Crystal record: Rb2KScH6 (Fm-3m)

The formula and the starting structure were drawn at random, so another structure may well be more stable.

Method
Structure relaxed by PBE in the program GPAW. Also run on that structure: the hybrid HSE03 (VASP). Relaxed separately: the machine-learned potential PET-MAD-S 1.6.

Computing times, on virtual CPUs of a shared server
Method | k-points | One run
PBE (GPAW) | 5×5×5 | 44 s on 2 CPUs
HSE03 (VASP) | 3×3×3 | not given
PET-MAD-S 1.6 | n/a | under 1 s on 1 CPU
One run is the wall time to compute the 10-atom cell from scratch, at fixed geometry with those k-points, plus any analysis of its bands, orbitals and charges, which differs between methods.

The HSE03 k-mesh misses a band edge, which was reached by a step of 0.20 eV along the PBE bands.

Properties
Property | Method and value
Band gap (eV) | PBE gives 2.96, HSE03 gives 4.08
Formation energy (eV/atom) | PBE gives −0.277, PET-MAD-S 1.6 gives −0.364
Volume per atom (Å³) | PBE gives 19.26, PET-MAD-S 1.6 gives 18.48
Bulk modulus (GPa) | PBE gives 19, PET-MAD-S 1.6 gives 21
Harmonic-mean electron mass (m_e) | PBE gives 0.818
Harmonic-mean hole mass (m_e) | PBE gives 1.65

In PBE the gap is direct; the valence edge is mainly H s; the conduction edge is mainly Sc d.

Stability
At 0 K, PBE finds it unstable, with imaginary vibration at the zone centre (down to 103i cm⁻¹).

Structure
The crystal is cubic (Fm-3m). Its primitive cell in POSCAR format:
Rb2KScH6
1.0
0 4.5834 4.5834
4.5834 0 4.5834
4.5834 4.5834 0
H K Sc Rb
6 1 1 2
Direct
0.7824 0.2176 0.2176
0.2176 0.7824 0.2176
0.7824 0.7824 0.2176
0.2176 0.7824 0.7824
0.2176 0.2176 0.7824
0.7824 0.2176 0.7824
0.5 0.5 0.5
0 0 0
0.25 0.25 0.25
0.75 0.75 0.75

K has 6 H at 2.59 Å; Sc has 6 H at 1.99 Å.